Relaxed structures from a DFT study of SiCl2CH3 adsorbed on Co(0001)

They can include metastable forms and reference structures, such as a clean host or a free molecule. Learned potentials proposed many of the starting structures, and made any amorphous part.

A slab (CCl2Co64H3Si, net moment 103.5 μB), relaxed in rev-vdW-DF2 with the first 32 atoms held:
71
Lattice="9.913 0 0 -4.9565 8.5849 0 0 0 22.5" pbc="T T F"
Co 0 1.431 6
Co 2.478 1.431 6
Co 4.957 1.431 6
Co 7.435 1.431 6
Co -1.239 3.577 6
Co 1.239 3.577 6
Co 3.717 3.577 6
Co 6.196 3.577 6
Co -2.478 5.723 6
Co 0 5.723 6
Co 2.478 5.723 6
Co 4.957 5.723 6
Co -3.717 7.87 6
Co -1.239 7.87 6
Co 1.239 7.87 6
Co 3.717 7.87 6
Co 1.239 0.715 8.001
Co 3.717 0.715 8.001
Co 6.196 0.715 8.001
Co 8.674 0.715 8.001
Co 0 2.862 8.001
Co 2.478 2.862 8.001
Co 4.957 2.862 8.001
Co 7.435 2.862 8.001
Co -1.239 5.008 8.001
Co 1.239 5.008 8.001
Co 3.717 5.008 8.001
Co 6.196 5.008 8.001
Co -2.478 7.154 8.001
Co 0 7.154 8.001
Co 2.478 7.154 8.001
Co 4.957 7.154 8.001
Co 0.008 1.426 10.037
Co 2.486 1.426 10.039
Co 4.963 1.424 10.037
Co 7.44 1.428 10.037
Co -1.234 3.574 10.037
Co 1.251 3.583 10.047
Co 3.726 3.574 10.034
Co 6.203 3.573 10.037
Co -2.47 5.721 10.037
Co 0.02 5.714 10.045
Co 4.963 5.717 10.034
Co -3.71 7.865 10.039
Co -1.233 7.866 10.017
Co 1.257 7.857 10.045
Co 3.718 7.856 10.047
Co 2.472 5.727 10.073
Co 1.251 0.709 11.978
Co 3.723 0.706 11.978
Co 6.185 0.729 11.974
Co 8.687 0.726 11.967
Co -0.003 2.845 11.967
Co 2.498 2.841 11.968
Co 4.965 2.856 11.977
Co 7.434 2.862 11.976
Co -1.256 5.011 11.974
Co 3.745 4.992 11.966
Co 6.205 5.003 11.977
Co 4.984 7.147 11.968
Co -2.467 7.153 11.978
Co -0.017 7.164 11.969
Co 1.232 4.972 12.052
Co 2.506 7.178 12.052
Si 0.623 6.79 14.025
Cl 1.014 4.669 14.504
Cl 2.649 7.523 14.508
H -1.341 6.881 15.506
C -0.341 7.339 15.536
H -0.456 8.433 15.505
H 0.172 7.046 16.464

A slab (CCl2Co64H3Si, net moment 103.4 μB), relaxed in rev-vdW-DF2 with the first 32 atoms held:
71
Lattice="9.913 0 0 -4.9565 8.5849 0 0 0 22.5" pbc="T T F"
Co 0 1.431 6
Co 2.478 1.431 6
Co 4.957 1.431 6
Co 7.435 1.431 6
Co -1.239 3.577 6
Co 1.239 3.577 6
Co 3.717 3.577 6
Co 6.196 3.577 6
Co -2.478 5.723 6
Co 0 5.723 6
Co 2.478 5.723 6
Co 4.957 5.723 6
Co -3.717 7.87 6
Co -1.239 7.87 6
Co 1.239 7.87 6
Co 3.717 7.87 6
Co 1.239 0.715 8.001
Co 3.717 0.715 8.001
Co 6.196 0.715 8.001
Co 8.674 0.715 8.001
Co 0 2.862 8.001
Co 2.478 2.862 8.001
Co 4.957 2.862 8.001
Co 7.435 2.862 8.001
Co -1.239 5.008 8.001
Co 1.239 5.008 8.001
Co 3.717 5.008 8.001
Co 6.196 5.008 8.001
Co -2.478 7.154 8.001
Co 0 7.154 8.001
Co 2.478 7.154 8.001
Co 4.957 7.154 8.001
Co 0.01 1.427 10.035
Co 2.487 1.427 10.035
Co 4.964 1.429 10.035
Co 7.438 1.437 10.048
Co -1.245 3.567 10.044
Co 1.247 3.575 10.035
Co 3.727 3.572 10.035
Co -2.482 5.711 10.043
Co 0.009 5.72 10.016
Co 2.486 5.719 10.039
Co 4.97 5.71 10.049
Co -3.709 7.867 10.036
Co -1.23 7.864 10.035
Co 1.246 7.866 10.038
Co 3.724 7.864 10.037
Co 6.218 3.581 10.075
Co 1.25 0.716 11.975
Co 3.719 0.71 11.975
Co 6.186 0.695 11.967
Co 8.687 0.698 11.967
Co 4.94 2.846 11.967
Co 0.027 2.864 11.971
Co 2.479 2.857 11.976
Co -1.213 5.018 11.968
Co 1.237 5.008 11.977
Co 3.699 5.002 11.969
Co 0.003 7.145 11.977
Co 2.475 7.147 11.979
Co -2.458 7.167 11.97
Co 4.952 7.166 11.967
Co 7.449 2.826 12.054
Co 6.177 5.032 12.053
Si -1.851 4.652 14.025
Cl 7.696 2.535 14.518
Cl 6.033 5.375 14.508
H 0.119 4.781 15.494
C -0.886 5.226 15.526
H -0.785 6.321 15.485
H -1.39 4.935 16.459

A slab (CCl2Co64H3Si, net moment 103.5 μB), relaxed in rev-vdW-DF2 with the first 32 atoms held:
71
Lattice="9.913 0 0 -4.9565 8.5849 0 0 0 22.5" pbc="T T F"
Co 0 1.431 6
Co 2.478 1.431 6
Co 4.957 1.431 6
Co 7.435 1.431 6
Co -1.239 3.577 6
Co 1.239 3.577 6
Co 3.717 3.577 6
Co 6.196 3.577 6
Co -2.478 5.723 6
Co 0 5.723 6
Co 2.478 5.723 6
Co 4.957 5.723 6
Co -3.717 7.87 6
Co -1.239 7.87 6
Co 1.239 7.87 6
Co 3.717 7.87 6
Co 1.239 0.715 8.001
Co 3.717 0.715 8.001
Co 6.196 0.715 8.001
Co 8.674 0.715 8.001
Co 0 2.862 8.001
Co 2.478 2.862 8.001
Co 4.957 2.862 8.001
Co 7.435 2.862 8.001
Co -1.239 5.008 8.001
Co 1.239 5.008 8.001
Co 3.717 5.008 8.001
Co 6.196 5.008 8.001
Co -2.478 7.154 8.001
Co 0 7.154 8.001
Co 2.478 7.154 8.001
Co 4.957 7.154 8.001
Co 0.022 1.412 10.034
Co 2.476 1.417 10.049
Co 4.964 1.425 10.036
Co 7.445 1.428 10.034
Co -1.244 3.579 10.003
Co 1.243 3.586 10.036
Co 3.727 3.571 10.034
Co 6.2 3.572 10.043
Co -2.471 5.724 10.039
Co 4.965 5.722 10.036
Co -1.229 7.86 10.037
Co 1.246 7.864 10.039
Co 3.722 7.862 10.04
Co 0.018 5.711 10.057
Co 2.472 5.713 10.06
Co -3.707 7.879 10.063
Co -0.041 2.856 11.925
Co 2.497 2.86 11.948
Co 3.743 0.707 11.968
Co 6.207 0.715 11.976
Co 8.668 0.712 11.976
Co 4.97 2.856 11.977
Co 7.437 2.86 11.977
Co -1.245 4.997 11.971
Co 3.747 5.01 11.972
Co 6.205 5.006 11.981
Co -2.462 7.139 11.978
Co 4.958 7.147 11.978
Co 0.007 7.152 11.977
Co 2.486 7.162 11.977
Co 1.247 0.718 12.075
Co 1.254 4.999 12.077
Si 0.222 2.854 14.069
Cl 1.473 1.116 14.576
Cl 1.547 4.531 14.585
H 8.248 1.993 15.396
H -1.631 3.78 15.398
C -1.011 2.875 15.477
H -0.5 2.864 16.45

A slab (CCl2Co64H3Si, net moment 103.5 μB), relaxed in rev-vdW-DF2 with the first 32 atoms held:
71
Lattice="9.913 0 0 -4.9565 8.5849 0 0 0 22.5" pbc="T T F"
Co 0 1.431 6
Co 2.478 1.431 6
Co 4.957 1.431 6
Co 7.435 1.431 6
Co -1.239 3.577 6
Co 1.239 3.577 6
Co 3.717 3.577 6
Co 6.196 3.577 6
Co -2.478 5.723 6
Co 0 5.723 6
Co 2.478 5.723 6
Co 4.957 5.723 6
Co -3.717 7.87 6
Co -1.239 7.87 6
Co 1.239 7.87 6
Co 3.717 7.87 6
Co 1.239 0.715 8.001
Co 3.717 0.715 8.001
Co 6.196 0.715 8.001
Co 8.674 0.715 8.001
Co 0 2.862 8.001
Co 2.478 2.862 8.001
Co 4.957 2.862 8.001
Co 7.435 2.862 8.001
Co -1.239 5.008 8.001
Co 1.239 5.008 8.001
Co 3.717 5.008 8.001
Co 6.196 5.008 8.001
Co -2.478 7.154 8.001
Co 0 7.154 8.001
Co 2.478 7.154 8.001
Co 4.957 7.154 8.001
Co 0.009 1.432 10.038
Co 2.485 1.429 10.037
Co -1.233 3.569 10.037
Co 3.726 3.569 10.041
Co 6.203 3.572 10.037
Co -2.47 5.718 10.036
Co 0.018 5.711 10.05
Co 2.471 5.704 10.032
Co 4.963 5.72 10.033
Co -3.707 7.864 10.043
Co -1.234 7.863 10.035
Co 1.25 7.879 10.035
Co 3.737 7.872 10.002
Co 4.977 1.421 10.061
Co 7.432 1.417 10.055
Co 1.245 3.586 10.063
Co 2.529 7.148 11.923
Co -0.009 7.153 11.949
Co 1.239 0.713 11.982
Co 3.698 0.719 11.973
Co 8.69 0.704 11.969
Co -0.005 2.848 11.976
Co 2.487 2.854 11.981
Co 4.958 2.871 11.978
Co 7.437 2.859 11.973
Co -1.255 5 11.968
Co 3.731 5.005 11.975
Co 6.194 5.007 11.976
Co -2.482 7.149 11.978
Co 4.964 7.152 11.977
Co 6.191 0.705 12.079
Co 1.24 5.01 12.073
Si 2.272 7.145 14.069
Cl 5.965 0.287 14.579
Cl 0.963 5.457 14.585
H 4.135 6.226 15.391
H 4.16 8.013 15.39
C 3.51 7.129 15.472
H 3.002 7.136 16.448

A slab (CCl2Co64H3Si, net moment 103.5 μB), relaxed in rev-vdW-DF2 with the first 32 atoms held:
71
Lattice="9.913 0 0 -4.9565 8.5849 0 0 0 22.5" pbc="T T F"
Co 0 1.431 6
Co 2.478 1.431 6
Co 4.957 1.431 6
Co 7.435 1.431 6
Co -1.239 3.577 6
Co 1.239 3.577 6
Co 3.717 3.577 6
Co 6.196 3.577 6
Co -2.478 5.723 6
Co 0 5.723 6
Co 2.478 5.723 6
Co 4.957 5.723 6
Co -3.717 7.87 6
Co -1.239 7.87 6
Co 1.239 7.87 6
Co 3.717 7.87 6
Co 1.239 0.715 8.001
Co 3.717 0.715 8.001
Co 6.196 0.715 8.001
Co 8.674 0.715 8.001
Co 0 2.862 8.001
Co 2.478 2.862 8.001
Co 4.957 2.862 8.001
Co 7.435 2.862 8.001
Co -1.239 5.008 8.001
Co 1.239 5.008 8.001
Co 3.717 5.008 8.001
Co 6.196 5.008 8.001
Co -2.478 7.154 8.001
Co 0 7.154 8.001
Co 2.478 7.154 8.001
Co 4.957 7.154 8.001
Co -0.005 1.424 10.036
Co 2.489 1.44 10.048
Co 4.97 1.427 10.037
Co -1.242 3.58 10.003
Co 1.267 3.568 10.034
Co 6.199 3.571 10.039
Co -2.471 5.723 10.043
Co 0.008 5.716 10.034
Co 2.488 5.723 10.04
Co 4.963 5.717 10.036
Co -3.707 7.864 10.034
Co -1.23 7.866 10.036
Co 1.248 7.866 10.039
Co 7.455 1.422 10.057
Co 3.715 3.564 10.062
Co 3.724 7.88 10.06
Co 1.251 0.701 11.948
Co -0.014 2.9 11.926
Co 3.738 0.697 11.968
Co 6.202 0.71 11.977
Co 4.979 2.856 11.977
Co 7.442 2.873 11.971
Co -1.236 5.007 11.977
Co 1.24 5.014 11.976
Co 3.725 5.01 11.978
Co 6.203 5.001 11.981
Co -2.466 7.145 11.977
Co 0.007 7.145 11.976
Co 2.476 7.144 11.977
Co 4.97 7.128 11.972
Co 8.69 0.709 12.078
Co 2.482 2.854 12.074
Si 0.138 2.68 14.07
Cl 9.239 0.707 14.592
Cl 2.27 2.438 14.569
H -1.559 3.858 15.411
H -0.009 4.748 15.395
C -0.466 3.75 15.48
H -0.202 3.309 16.452
